Relaxed structures from a DFT study of S at the coincidence interface of Cu(111) with Ta-terminated WC-type TaN(0001)

They can include metastable forms and reference structures, such as a clean host or a free molecule. Learned potentials proposed many of the starting structures, and made any amorphous part.

A periodic cell (Cu83N27STa36), relaxed in r2SCAN with the first 30 atoms held:
147
Lattice="7.5849 4.3791 0 -7.5849 4.3791 0 0 0 25.7241" pbc="T T T"
N 2.486 1.462 21.23
N -0.05 2.927 21.23
N 5.007 2.927 21.23
N -2.579 4.377 21.23
N 2.478 4.377 21.23
N 7.535 4.377 21.23
N -0.042 5.841 21.23
N 5.015 5.841 21.23
N 2.478 7.306 21.23
Ta -0.865 1.463 22.699
Ta -3.431 2.9 22.699
Ta 1.626 2.899 22.699
Ta -5.96 4.403 22.699
Ta -0.904 4.404 22.699
Ta 4.153 4.404 22.699
Ta -3.393 5.842 22.699
Ta 1.664 5.842 22.699
Ta -0.902 7.279 22.699
Cu -1.906 1.466 25.014
Cu 0.795 1.462 24.975
Cu -5.442 3.501 25.014
Cu -0.385 3.5 25.014
Cu 4.672 3.501 25.014
Cu -2.908 3.8 25.014
Cu 2.149 3.8 25.014
Cu -4.434 5.844 25.014
Cu -1.733 5.841 24.975
Cu 0.622 5.845 25.014
Cu 3.324 5.841 24.975
Cu -0.38 8.179 25.014
Cu -0.487 0.757 1.361
Cu -4.222 2.901 1.36
Cu -1.733 2.908 1.353
Cu 0.836 2.9 1.362
Cu 3.322 2.908 1.354
Cu -5.552 5.064 1.359
Cu -3.012 5.133 1.365
Cu -0.494 5.064 1.357
Cu 2.045 5.134 1.361
Cu 4.562 5.064 1.361
Cu -1.694 7.279 1.36
Cu 0.794 7.286 1.354
Cu -2.994 2.158 3.418
Cu -0.468 2.171 3.424
Cu 2.063 2.157 3.425
Cu -6.803 4.353 3.419
Cu -4.265 4.357 3.418
Cu -1.739 4.352 3.42
Cu 0.795 4.354 3.416
Cu 3.314 4.352 3.423
Cu 5.847 4.353 3.416
Cu -0.466 6.533 3.42
Cu -2.996 6.552 3.422
Cu 2.063 6.55 3.417
Cu -1.735 1.42 5.477
Cu 0.794 1.42 5.48
Cu -5.53 3.612 5.469
Cu -2.997 3.613 5.472
Cu -0.467 3.613 5.481
Cu 2.059 3.609 5.484
Cu 4.583 3.613 5.486
Cu -4.258 5.804 5.49
Cu -1.737 5.799 5.473
Cu 0.8 5.801 5.477
Cu 3.322 5.801 5.479
Cu -0.478 7.985 5.474
Cu -0.474 0.668 7.533
Cu -4.266 2.879 7.522
Cu -1.727 2.872 7.534
Cu 0.793 2.863 7.542
Cu -5.52 5.055 7.527
Cu -0.469 5.071 7.523
Cu 2.062 5.055 7.544
Cu 4.587 5.064 7.543
Cu -1.746 7.239 7.541
Cu 0.79 7.255 7.533
Cu 3.323 2.869 7.561
Cu -2.988 5.051 7.554
Cu -0.47 2.093 9.597
Cu 2.036 2.131 9.595
Cu -3.003 2.163 9.568
Cu -6.757 4.332 9.59
Cu -4.261 4.312 9.607
Cu -1.681 4.325 9.605
Cu 0.777 4.307 9.575
Cu 3.334 4.312 9.619
Cu 5.835 4.304 9.592
Cu -3.025 6.471 9.632
Cu -0.487 6.533 9.594
Cu 2.045 6.494 9.572
Cu -1.825 1.357 11.649
Cu -0.395 8.068 11.646
Cu 0.766 1.357 11.73
Cu -0.437 3.421 11.693
Cu 4.698 3.427 11.712
Cu -5.506 3.481 11.675
Cu -2.911 3.722 11.678
Cu -4.432 5.707 11.685
Cu -1.739 5.76 11.735
Cu 0.613 5.761 11.661
Cu 3.446 5.974 11.678
S 2.365 4.188 12.226
Ta -0.868 1.481 14.008
Ta -3.428 2.918 14.037
Ta 1.608 2.874 14.026
Ta -5.946 4.412 14.012
Ta -0.905 4.408 14.026
Ta 4.182 4.411 14.04
Ta -3.389 5.845 14.025
Ta 1.647 5.877 14.033
Ta -0.907 7.285 14.004
N 2.49 1.468 15.49
N -0.051 2.934 15.49
N 5.011 2.934 15.49
N -2.575 4.387 15.486
N 2.479 4.385 15.477
N 7.537 4.387 15.477
N -0.044 5.851 15.489
N 5.018 5.854 15.492
N 2.481 7.319 15.493
Ta -0.888 1.467 16.912
Ta -3.417 2.928 16.917
Ta 1.64 2.929 16.915
Ta -5.947 4.388 16.913
Ta -0.887 4.388 16.914
Ta 4.167 4.388 16.916
Ta -3.417 5.849 16.915
Ta 1.639 5.847 16.915
Ta -0.888 7.31 16.91
N 2.482 1.467 18.36
N -0.046 2.927 18.36
N 5.01 2.927 18.36
N -2.575 4.386 18.36
N 2.482 4.386 18.359
N 7.538 4.386 18.359
N -0.046 5.846 18.36
N 5.011 5.846 18.36
N 2.481 7.306 18.36
Ta -0.89 1.464 19.807
Ta -3.418 2.924 19.808
Ta 1.639 2.924 19.807
Ta -5.946 4.383 19.807
Ta -0.889 4.383 19.807
Ta 4.167 4.383 19.808
Ta -3.418 5.843 19.807
Ta 1.638 5.844 19.807
Ta -0.889 7.304 19.807

A periodic cell (Cu83N27STa36), relaxed in r2SCAN with the first 30 atoms held:
147
Lattice="7.5849 4.3791 0 -7.5849 4.3791 0 0 0 25.7241" pbc="T T T"
N 2.486 1.462 21.23
N -0.05 2.927 21.23
N 5.007 2.927 21.23
N -2.579 4.377 21.23
N 2.478 4.377 21.23
N 7.535 4.377 21.23
N -0.042 5.841 21.23
N 5.015 5.841 21.23
N 2.478 7.306 21.23
Ta -0.865 1.463 22.699
Ta -3.431 2.9 22.699
Ta 1.626 2.899 22.699
Ta -5.96 4.403 22.699
Ta -0.904 4.404 22.699
Ta 4.153 4.404 22.699
Ta -3.393 5.842 22.699
Ta 1.664 5.842 22.699
Ta -0.902 7.279 22.699
Cu -1.906 1.466 25.014
Cu 0.795 1.462 24.975
Cu -5.442 3.501 25.014
Cu -0.385 3.5 25.014
Cu 4.672 3.501 25.014
Cu -2.908 3.8 25.014
Cu 2.149 3.8 25.014
Cu -4.434 5.844 25.014
Cu -1.733 5.841 24.975
Cu 0.622 5.845 25.014
Cu 3.324 5.841 24.975
Cu -0.38 8.179 25.014
Cu -0.481 0.771 1.36
Cu -4.219 2.917 1.36
Cu -1.733 2.921 1.352
Cu 0.837 2.914 1.36
Cu 3.325 2.923 1.352
Cu -5.55 5.08 1.361
Cu -3.01 5.15 1.362
Cu -0.494 5.08 1.363
Cu 2.044 5.149 1.36
Cu 4.565 5.078 1.361
Cu -1.691 7.294 1.362
Cu 0.798 7.301 1.352
Cu -2.991 2.185 3.42
Cu -0.464 2.2 3.419
Cu 2.068 2.185 3.42
Cu -6.797 4.378 3.42
Cu -4.262 4.384 3.416
Cu -1.741 4.377 3.423
Cu 0.796 4.38 3.416
Cu 3.317 4.38 3.421
Cu 5.856 4.382 3.416
Cu -2.992 6.579 3.422
Cu -0.46 6.564 3.422
Cu 2.066 6.577 3.42
Cu -1.727 1.465 5.477
Cu 0.799 1.461 5.471
Cu 2.063 3.649 5.478
Cu -5.524 3.652 5.478
Cu -3.002 3.651 5.476
Cu -0.467 3.655 5.483
Cu 4.594 3.658 5.475
Cu -4.253 5.841 5.481
Cu -1.729 5.84 5.477
Cu 0.804 5.835 5.474
Cu 3.328 5.84 5.48
Cu -0.468 8.027 5.483
Cu -0.461 0.724 7.529
Cu -4.266 2.92 7.547
Cu -1.742 2.933 7.529
Cu 0.794 2.926 7.529
Cu 3.347 2.931 7.529
Cu -5.511 5.116 7.529
Cu -2.983 5.101 7.546
Cu -0.456 5.124 7.547
Cu 2.074 5.104 7.546
Cu 4.598 5.123 7.546
Cu -1.74 7.3 7.547
Cu 0.801 7.283 7.529
Cu -0.495 2.166 9.541
Cu 2.06 2.235 9.54
Cu -6.743 4.366 9.542
Cu -3.014 2.231 9.612
Cu -4.257 4.379 9.608
Cu -1.666 4.386 9.617
Cu 0.807 4.38 9.608
Cu 3.376 4.381 9.612
Cu 5.858 4.386 9.607
Cu -3.014 6.517 9.618
Cu 2.045 6.532 9.613
Cu -0.496 6.62 9.617
Cu -1.946 1.452 11.695
Cu -5.4 3.465 11.699
Cu -0.369 3.459 11.682
Cu 4.698 3.502 11.687
Cu -2.909 3.813 11.686
Cu 2.171 3.844 11.698
Cu -1.726 5.841 11.743
Cu 0.622 5.825 11.683
Cu 3.33 5.841 11.731
Cu -4.465 5.856 11.678
Cu -0.342 8.201 11.681
S 0.801 1.458 12.087
Ta -0.863 1.463 14.033
Ta -3.428 2.906 14.009
Ta 1.625 2.898 14.033
Ta -5.962 4.405 14.034
Ta -0.912 4.423 14.023
Ta 4.156 4.397 14.01
Ta -3.371 5.839 14.023
Ta 1.657 5.843 14.009
Ta -0.916 7.262 14.023
N 2.489 1.462 15.494
N -0.052 2.93 15.494
N 5.006 2.926 15.489
N -2.578 4.377 15.489
N 2.479 4.38 15.48
N 7.533 4.375 15.495
N -0.043 5.842 15.488
N 5.011 5.842 15.479
N 2.479 7.304 15.48
Ta -0.893 1.462 16.915
Ta -3.418 2.923 16.909
Ta 1.639 2.924 16.915
Ta -5.946 4.38 16.916
Ta -0.89 4.381 16.916
Ta 4.167 4.381 16.91
Ta -3.42 5.841 16.916
Ta 1.637 5.841 16.909
Ta -0.89 7.302 16.916
N 2.481 1.462 18.36
N -0.048 2.922 18.36
N 5.008 2.923 18.361
N -2.577 4.38 18.361
N 2.481 4.382 18.358
N 7.537 4.381 18.36
N -0.046 5.841 18.361
N 5.009 5.841 18.358
N 2.481 7.301 18.358
Ta -0.891 1.462 19.807
Ta -3.418 2.922 19.806
Ta 1.639 2.922 19.807
Ta -5.946 4.381 19.807
Ta -0.89 4.381 19.808
Ta 4.167 4.381 19.806
Ta -3.419 5.841 19.808
Ta 1.638 5.841 19.806
Ta -0.89 7.301 19.808

A periodic cell (Cu84N27STa36), relaxed in r2SCAN with the first 30 atoms held:
148
Lattice="7.5849 4.3791 0 -7.5849 4.3791 0 0 0 25.7241" pbc="T T T"
N 2.486 1.462 21.23
N -0.05 2.927 21.23
N 5.007 2.927 21.23
N -2.579 4.377 21.23
N 2.478 4.377 21.23
N 7.535 4.377 21.23
N -0.042 5.841 21.23
N 5.015 5.841 21.23
N 2.478 7.306 21.23
Ta -0.865 1.463 22.699
Ta -3.431 2.9 22.699
Ta 1.626 2.899 22.699
Ta -5.96 4.403 22.699
Ta -0.904 4.404 22.699
Ta 4.153 4.404 22.699
Ta -3.393 5.842 22.699
Ta 1.664 5.842 22.699
Ta -0.902 7.279 22.699
Cu -1.906 1.466 25.014
Cu 0.795 1.462 24.975
Cu -5.442 3.501 25.014
Cu -0.385 3.5 25.014
Cu 4.672 3.501 25.014
Cu -2.908 3.8 25.014
Cu 2.149 3.8 25.014
Cu -4.434 5.844 25.014
Cu -1.733 5.841 24.975
Cu 0.622 5.845 25.014
Cu 3.324 5.841 24.975
Cu -0.38 8.179 25.014
Cu -4.2 2.894 1.347
Cu -1.715 2.899 1.341
Cu 0.854 2.888 1.349
Cu 3.338 2.9 1.344
Cu -5.534 5.054 1.349
Cu -0.474 5.055 1.343
Cu 2.064 5.127 1.348
Cu -1.676 7.271 1.347
Cu 0.812 7.277 1.341
Cu -0.471 0.748 1.351
Cu -2.995 5.129 1.354
Cu 4.58 5.055 1.352
Cu -2.957 2.143 3.399
Cu -0.437 2.15 3.402
Cu 2.095 2.136 3.405
Cu -6.77 4.333 3.395
Cu -4.227 4.345 3.399
Cu -1.702 4.339 3.389
Cu 0.832 4.334 3.387
Cu 3.346 4.336 3.404
Cu 5.878 4.337 3.403
Cu -2.965 6.542 3.403
Cu -0.431 6.519 3.391
Cu 2.102 6.535 3.39
Cu 0.838 1.383 5.447
Cu -5.472 3.591 5.428
Cu -2.931 3.602 5.434
Cu -0.416 3.582 5.434
Cu -1.69 5.784 5.428
Cu 0.852 5.775 5.425
Cu 3.381 5.78 5.443
Cu -0.431 7.964 5.444
Cu -1.69 1.394 5.468
Cu 2.109 3.578 5.453
Cu 4.623 3.596 5.474
Cu -4.208 5.788 5.47
Cu -4.153 2.867 7.45
Cu -0.422 5.028 7.437
Cu -0.416 0.639 7.521
Cu -1.651 2.84 7.511
Cu 0.851 2.809 7.48
Cu -5.454 5.021 7.491
Cu -2.918 5.037 7.519
Cu 2.141 5.026 7.468
Cu 4.639 5.027 7.549
Cu -1.69 7.209 7.495
Cu 0.863 7.227 7.456
Cu 3.383 2.846 7.567
Cu 0.858 4.294 9.407
Cu 2.232 6.52 9.409
Cu 2.07 2.095 9.549
Cu -6.706 4.285 9.535
Cu -0.381 6.446 9.459
Cu -2.867 2.085 9.568
Cu -0.405 2.083 9.62
Cu 5.924 4.206 9.56
Cu -4.187 4.296 9.552
Cu -1.645 4.262 9.588
Cu -2.953 6.41 9.639
Cu 3.411 4.274 9.69
Cu 1.164 5.802 11.357
Cu -0.263 7.695 11.546
Cu -5.457 3.647 11.615
Cu -1.69 2.864 11.744
Cu 0.518 3.467 11.678
Cu -1.086 5.426 11.691
Cu 3.61 6.225 11.688
Cu 0.4 1.128 11.762
Cu -3.246 4.546 11.802
Cu 5.605 4.966 11.802
Cu 2.637 1.755 11.864
Cu -2.713 7.138 11.896
S 2.592 4.223 12.24
Ta -0.893 1.497 14.042
Ta -3.43 2.946 14.031
Ta -5.952 4.428 14.015
Ta -0.913 4.377 14.035
Ta 1.612 5.892 13.98
Ta -0.926 7.309 14
Ta 1.616 2.909 14.09
Ta 4.185 4.39 14.059
Ta -3.424 5.847 14.085
N 2.475 1.468 15.52
N -0.06 2.933 15.516
N 5.006 2.934 15.509
N -2.582 4.388 15.501
N 2.469 4.399 15.486
N 7.528 4.397 15.485
N -0.06 5.855 15.48
N 5.004 5.859 15.5
N 2.471 7.315 15.479
Ta -0.897 1.469 16.926
Ta -3.427 2.929 16.919
Ta 1.633 2.933 16.937
Ta -5.956 4.387 16.919
Ta -0.893 4.393 16.922
Ta 4.159 4.393 16.927
Ta -3.423 5.85 16.936
Ta 1.63 5.852 16.908
Ta -0.893 7.311 16.915
N 2.476 1.466 18.371
N -0.052 2.929 18.37
N 5.007 2.93 18.368
N -2.579 4.386 18.367
N 2.475 4.392 18.365
N 7.534 4.386 18.364
N -0.05 5.849 18.361
N 5.004 5.848 18.367
N 2.475 7.306 18.361
Ta -0.893 1.465 19.812
Ta -3.421 2.925 19.81
Ta 1.636 2.925 19.814
Ta -5.949 4.383 19.811
Ta -0.892 4.385 19.811
Ta 4.165 4.385 19.812
Ta -3.421 5.844 19.814
Ta 1.635 5.845 19.808
Ta -0.891 7.304 19.809

A periodic cell (Cu84N27Ta36), relaxed in r2SCAN with the first 30 atoms held:
147
Lattice="7.5849 4.3791 0 -7.5849 4.3791 0 0 0 25.7241" pbc="T T T"
N 2.486 1.462 21.23
N -0.05 2.927 21.23
N 5.007 2.927 21.23
N -2.579 4.377 21.23
N 2.478 4.377 21.23
N 7.535 4.377 21.23
N -0.042 5.841 21.23
N 5.015 5.841 21.23
N 2.478 7.306 21.23
Ta -0.865 1.463 22.699
Ta -3.431 2.9 22.699
Ta 1.626 2.899 22.699
Ta -5.96 4.403 22.699
Ta -0.904 4.404 22.699
Ta 4.153 4.404 22.699
Ta -3.393 5.842 22.699
Ta 1.664 5.842 22.699
Ta -0.902 7.279 22.699
Cu -1.906 1.466 25.014
Cu 0.795 1.462 24.975
Cu -5.442 3.501 25.014
Cu -0.385 3.5 25.014
Cu 4.672 3.501 25.014
Cu -2.908 3.8 25.014
Cu 2.149 3.8 25.014
Cu -4.434 5.844 25.014
Cu -1.733 5.841 24.975
Cu 0.622 5.845 25.014
Cu 3.324 5.841 24.975
Cu -0.38 8.179 25.014
Cu -0.483 0.772 1.366
Cu -4.221 2.917 1.366
Cu -1.733 2.924 1.36
Cu 0.835 2.917 1.367
Cu 3.324 2.924 1.36
Cu -5.55 5.082 1.368
Cu -0.494 5.082 1.368
Cu 4.563 5.082 1.368
Cu -3.012 5.151 1.366
Cu 2.045 5.151 1.366
Cu -1.693 7.296 1.367
Cu 0.795 7.303 1.36
Cu -2.993 2.188 3.432
Cu -0.466 2.202 3.432
Cu 2.064 2.188 3.432
Cu -6.799 4.383 3.433
Cu -4.262 4.385 3.428
Cu -1.742 4.383 3.433
Cu 0.794 4.385 3.428
Cu 3.314 4.383 3.433
Cu 5.851 4.385 3.428
Cu -2.994 6.581 3.432
Cu -0.465 6.567 3.432
Cu 2.063 6.581 3.431
Cu -1.729 1.467 5.495
Cu 0.796 1.466 5.495
Cu -5.526 3.658 5.495
Cu -2.999 3.653 5.496
Cu -0.47 3.658 5.495
Cu 2.058 3.653 5.496
Cu 4.587 3.658 5.495
Cu -4.258 5.846 5.495
Cu -1.732 5.845 5.495
Cu 0.799 5.846 5.495
Cu 3.324 5.845 5.495
Cu -0.47 8.033 5.496
Cu -0.464 0.731 7.559
Cu -4.268 2.928 7.559
Cu -1.732 2.928 7.563
Cu 0.789 2.928 7.559
Cu 3.325 2.928 7.563
Cu -5.519 5.124 7.559
Cu -2.992 5.11 7.559
Cu -0.462 5.124 7.558
Cu 2.064 5.11 7.559
Cu 4.595 5.124 7.559
Cu -1.74 7.307 7.559
Cu 0.796 7.307 7.563
Cu -3.022 2.23 9.624
Cu -0.483 2.161 9.624
Cu 2.035 2.23 9.624
Cu -6.749 4.394 9.624
Cu -4.26 4.388 9.631
Cu -1.693 4.394 9.624
Cu 0.797 4.388 9.631
Cu 3.364 4.394 9.624
Cu 5.853 4.388 9.631
Cu -3.011 6.54 9.624
Cu 2.046 6.54 9.624
Cu -0.494 6.609 9.624
Cu -1.905 1.466 11.7
Cu 0.796 1.469 11.741
Cu -5.434 3.511 11.699
Cu -0.377 3.511 11.699
Cu 4.679 3.511 11.699
Cu -2.911 3.81 11.703
Cu 2.145 3.81 11.703
Cu -4.433 5.846 11.701
Cu -1.733 5.849 11.741
Cu 0.623 5.846 11.7
Cu 3.324 5.849 11.741
Cu -0.383 8.188 11.703
Ta -0.864 1.461 14.015
Ta -3.432 2.899 14.016
Ta 1.625 2.9 14.016
Ta -5.96 4.404 14.015
Ta -0.903 4.404 14.015
Ta 4.153 4.404 14.015
Ta -3.392 5.84 14.015
Ta 1.664 5.84 14.015
Ta -0.904 7.279 14.016
N 2.486 1.462 15.485
N -0.051 2.927 15.485
N 5.006 2.927 15.485
N -2.579 4.377 15.485
N 2.478 4.377 15.485
N 7.534 4.377 15.485
N -0.042 5.841 15.485
N 5.014 5.841 15.485
N 2.478 7.306 15.485
Ta -0.891 1.462 16.909
Ta -3.418 2.922 16.909
Ta 1.638 2.922 16.909
Ta -5.947 4.381 16.909
Ta -0.89 4.381 16.909
Ta 4.167 4.381 16.909
Ta -3.419 5.841 16.909
Ta 1.638 5.841 16.909
Ta -0.89 7.301 16.909
N 2.481 1.462 18.357
N -0.048 2.922 18.357
N 5.009 2.922 18.357
N -2.576 4.381 18.357
N 2.481 4.381 18.357
N 7.537 4.381 18.357
N -0.047 5.841 18.357
N 5.01 5.841 18.357
N 2.481 7.301 18.357
Ta -0.89 1.462 19.805
Ta -3.418 2.922 19.805
Ta 1.638 2.922 19.805
Ta -5.946 4.381 19.805
Ta -0.89 4.381 19.805
Ta 4.167 4.381 19.805
Ta -3.419 5.841 19.805
Ta 1.638 5.841 19.805
Ta -0.89 7.301 19.805

A periodic cell (Cu83N27STa36), relaxed in r2SCAN with the first 30 atoms held:
147
Lattice="7.5849 4.3791 0 -7.5849 4.3791 0 0 0 25.7241" pbc="T T T"
N 2.486 1.462 21.23
N -0.05 2.927 21.23
N 5.007 2.927 21.23
N -2.579 4.377 21.23
N 2.478 4.377 21.23
N 7.535 4.377 21.23
N -0.042 5.841 21.23
N 5.015 5.841 21.23
N 2.478 7.306 21.23
Ta -0.865 1.463 22.699
Ta -3.431 2.9 22.699
Ta 1.626 2.899 22.699
Ta -5.96 4.403 22.699
Ta -0.904 4.404 22.699
Ta 4.153 4.404 22.699
Ta -3.393 5.842 22.699
Ta 1.664 5.842 22.699
Ta -0.902 7.279 22.699
Cu -1.906 1.466 25.014
Cu 0.795 1.462 24.975
Cu -5.442 3.501 25.014
Cu -0.385 3.5 25.014
Cu 4.672 3.501 25.014
Cu -2.908 3.8 25.014
Cu 2.149 3.8 25.014
Cu -4.434 5.844 25.014
Cu -1.733 5.841 24.975
Cu 0.622 5.845 25.014
Cu 3.324 5.841 24.975
Cu -0.38 8.179 25.014
Cu -0.488 0.782 1.361
Cu -4.226 2.928 1.363
Cu -1.737 2.933 1.354
Cu 0.83 2.927 1.364
Cu 3.318 2.933 1.355
Cu -5.557 5.091 1.363
Cu -0.5 5.089 1.363
Cu 4.558 5.089 1.363
Cu -3.017 5.16 1.363
Cu 2.039 5.159 1.36
Cu -1.698 7.306 1.363
Cu 0.792 7.313 1.355
Cu -2.999 2.205 3.416
Cu -0.473 2.22 3.425
Cu 2.056 2.206 3.423
Cu -6.808 4.403 3.426
Cu -4.271 4.405 3.422
Cu -1.749 4.399 3.426
Cu 0.787 4.402 3.423
Cu 3.304 4.399 3.425
Cu 5.844 4.403 3.418
Cu -3.003 6.599 3.425
Cu -0.472 6.584 3.417
Cu 2.056 6.597 3.42
Cu -1.742 1.492 5.481
Cu 0.786 1.494 5.485
Cu -5.539 3.679 5.475
Cu -3.007 3.679 5.479
Cu -0.478 3.687 5.487
Cu 2.049 3.683 5.49
Cu 4.581 3.69 5.48
Cu -4.269 5.874 5.487
Cu -1.74 5.871 5.479
Cu 0.788 5.876 5.482
Cu 3.318 5.878 5.479
Cu -0.485 8.054 5.481
Cu -0.486 0.756 7.531
Cu -4.282 2.971 7.543
Cu -1.744 2.961 7.544
Cu 0.773 2.965 7.533
Cu 3.327 2.966 7.53
Cu -5.531 5.138 7.524
Cu -3.004 5.141 7.537
Cu -0.475 5.164 7.546
Cu 2.054 5.165 7.532
Cu -1.761 7.341 7.546
Cu 4.572 5.161 7.551
Cu 0.778 7.348 7.551
Cu -0.538 2.203 9.606
Cu -3.035 2.264 9.615
Cu -6.779 4.426 9.613
Cu -4.257 4.405 9.611
Cu -1.733 4.444 9.614
Cu 5.834 4.433 9.618
Cu 0.75 4.497 9.635
Cu 3.347 4.461 9.636
Cu -3.005 6.583 9.609
Cu 2.031 6.604 9.613
Cu -0.51 6.662 9.623
S 1.905 2.451 9.798
Cu -1.92 1.546 11.704
Cu -5.474 3.58 11.676
Cu -0.482 3.593 11.676
Cu 4.686 3.591 11.686
Cu -2.991 3.889 11.714
Cu -1.78 5.906 11.74
Cu 0.577 5.934 11.725
Cu 3.316 5.94 11.74
Cu -4.465 5.958 11.71
Cu -0.414 8.257 11.714
Cu 0.74 1.553 11.789
Cu 2.096 3.948 11.8
Ta -0.865 1.45 14.018
Ta -3.421 2.896 14.022
Ta 1.63 2.892 14.047
Ta -5.959 4.399 14.016
Ta -0.897 4.403 14.018
Ta 4.151 4.402 14.011
Ta -3.393 5.83 14.012
Ta 1.666 5.839 14.021
Ta -0.899 7.274 14.022
N 2.49 1.456 15.492
N -0.049 2.921 15.493
N 5.008 2.922 15.484
N -2.574 4.374 15.486
N 2.48 4.373 15.491
N 7.536 4.371 15.489
N -0.039 5.838 15.488
N 5.017 5.836 15.487
N 2.482 7.301 15.486
Ta -0.889 1.458 16.913
Ta -3.415 2.919 16.912
Ta 1.641 2.918 16.918
Ta -5.944 4.377 16.912
Ta -0.887 4.378 16.912
Ta 4.169 4.377 16.911
Ta -3.416 5.838 16.912
Ta 1.64 5.838 16.913
Ta -0.888 7.298 16.912
N 2.484 1.459 18.36
N -0.047 2.92 18.361
N 5.01 2.92 18.359
N -2.574 4.379 18.359
N 2.483 4.379 18.36
N 7.539 4.379 18.359
N -0.046 5.839 18.36
N 5.011 5.838 18.359
N 2.482 7.299 18.359
Ta -0.89 1.461 19.807
Ta -3.417 2.921 19.806
Ta 1.639 2.921 19.808
Ta -5.945 4.379 19.807
Ta -0.889 4.38 19.807
Ta 4.168 4.38 19.806
Ta -3.418 5.84 19.806
Ta 1.639 5.84 19.807
Ta -0.889 7.3 19.807

A periodic cell (Cu83N27STa36), relaxed in r2SCAN with the first 30 atoms held:
147
Lattice="7.5849 4.3791 0 -7.5849 4.3791 0 0 0 25.7241" pbc="T T T"
N 2.486 1.462 21.23
N -0.05 2.927 21.23
N 5.007 2.927 21.23
N -2.579 4.377 21.23
N 2.478 4.377 21.23
N 7.535 4.377 21.23
N -0.042 5.841 21.23
N 5.015 5.841 21.23
N 2.478 7.306 21.23
Ta -0.865 1.463 22.699
Ta -3.431 2.9 22.699
Ta 1.626 2.899 22.699
Ta -5.96 4.403 22.699
Ta -0.904 4.404 22.699
Ta 4.153 4.404 22.699
Ta -3.393 5.842 22.699
Ta 1.664 5.842 22.699
Ta -0.902 7.279 22.699
Cu -1.906 1.466 25.014
Cu 0.795 1.462 24.975
Cu -5.442 3.501 25.014
Cu -0.385 3.5 25.014
Cu 4.672 3.501 25.014
Cu -2.908 3.8 25.014
Cu 2.149 3.8 25.014
Cu -4.434 5.844 25.014
Cu -1.733 5.841 24.975
Cu 0.622 5.845 25.014
Cu 3.324 5.841 24.975
Cu -0.38 8.179 25.014
Cu -0.483 0.769 1.362
Cu -4.221 2.914 1.362
Cu -1.733 2.92 1.356
Cu 0.835 2.914 1.363
Cu 3.323 2.92 1.356
Cu -5.551 5.077 1.362
Cu -3.012 5.148 1.362
Cu -0.494 5.079 1.363
Cu 2.045 5.148 1.362
Cu 4.561 5.079 1.363
Cu -1.693 7.292 1.363
Cu 0.795 7.299 1.356
Cu -2.99 2.184 3.426
Cu -0.464 2.196 3.424
Cu 2.066 2.181 3.424
Cu -6.796 4.375 3.426
Cu -4.261 4.38 3.418
Cu -1.742 4.378 3.424
Cu 0.796 4.38 3.416
Cu 3.317 4.377 3.424
Cu 5.853 4.38 3.415
Cu -2.993 6.575 3.425
Cu -0.463 6.562 3.424
Cu 2.067 6.577 3.423
Cu -1.721 1.458 5.484
Cu 0.798 1.458 5.481
Cu -2.992 3.646 5.487
Cu 2.062 3.648 5.48
Cu -5.522 3.65 5.487
Cu -0.462 3.653 5.479
Cu 4.593 3.656 5.484
Cu -4.253 5.841 5.487
Cu -1.726 5.842 5.482
Cu 0.804 5.838 5.479
Cu 3.332 5.836 5.482
Cu -0.47 8.024 5.485
Cu -4.265 2.902 7.527
Cu -1.708 2.912 7.543
Cu 0.796 2.917 7.54
Cu 3.328 2.936 7.543
Cu -5.528 5.125 7.527
Cu -2.97 5.108 7.526
Cu -0.459 5.114 7.541
Cu 2.07 5.103 7.542
Cu 0.787 7.286 7.543
Cu -0.452 0.709 7.554
Cu 4.606 5.127 7.552
Cu -1.748 7.299 7.552
Cu -0.481 2.137 9.617
Cu -3.012 2.216 9.629
Cu 2.017 2.256 9.62
Cu -6.744 4.377 9.63
S -4.245 4.368 9.632
Cu -1.639 4.383 9.623
Cu 0.801 4.375 9.607
Cu 3.381 4.382 9.615
Cu 5.857 4.375 9.634
Cu -3.005 6.532 9.63
Cu 2.028 6.487 9.623
Cu -0.494 6.606 9.616
Cu -1.904 1.45 11.705
Cu -5.431 3.462 11.744
Cu -0.385 3.513 11.687
Cu 4.677 3.492 11.71
Cu -2.884 3.812 11.737
Cu 2.136 3.771 11.679
Cu -4.458 5.835 11.734
Cu 0.649 5.821 11.681
Cu -0.375 8.171 11.704
Cu 0.766 1.469 11.762
Cu 3.328 5.793 11.763
Cu -1.697 5.855 11.763
Ta -0.868 1.458 14.026
Ta -3.432 2.897 14.026
Ta 1.628 2.901 14.009
Ta -5.964 4.406 14.027
Ta -0.906 4.4 14.01
Ta 4.159 4.404 14.028
Ta -3.391 5.844 14.024
Ta 1.661 5.845 14.009
Ta -0.908 7.284 14.027
N 2.486 1.463 15.488
N -0.05 2.927 15.485
N 5.006 2.929 15.493
N -2.579 4.377 15.487
N 2.477 4.379 15.485
N 7.532 4.377 15.493
N -0.044 5.841 15.485
N 5.015 5.841 15.493
N 2.477 7.306 15.488
Ta -0.891 1.463 16.915
Ta -3.419 2.923 16.914
Ta 1.638 2.923 16.91
Ta -5.947 4.381 16.914
Ta -0.89 4.381 16.91
Ta 4.165 4.382 16.915
Ta -3.42 5.841 16.914
Ta 1.637 5.841 16.91
Ta -0.89 7.301 16.915
N 2.481 1.463 18.359
N -0.048 2.923 18.359
N 5.008 2.922 18.361
N -2.576 4.381 18.359
N 2.479 4.381 18.359
N 7.537 4.381 18.36
N -0.047 5.841 18.359
N 5.009 5.842 18.361
N 2.48 7.301 18.359
Ta -0.89 1.462 19.807
Ta -3.418 2.922 19.807
Ta 1.638 2.922 19.806
Ta -5.947 4.381 19.807
Ta -0.89 4.381 19.806
Ta 4.167 4.381 19.807
Ta -3.419 5.841 19.807
Ta 1.638 5.841 19.806
Ta -0.89 7.301 19.807
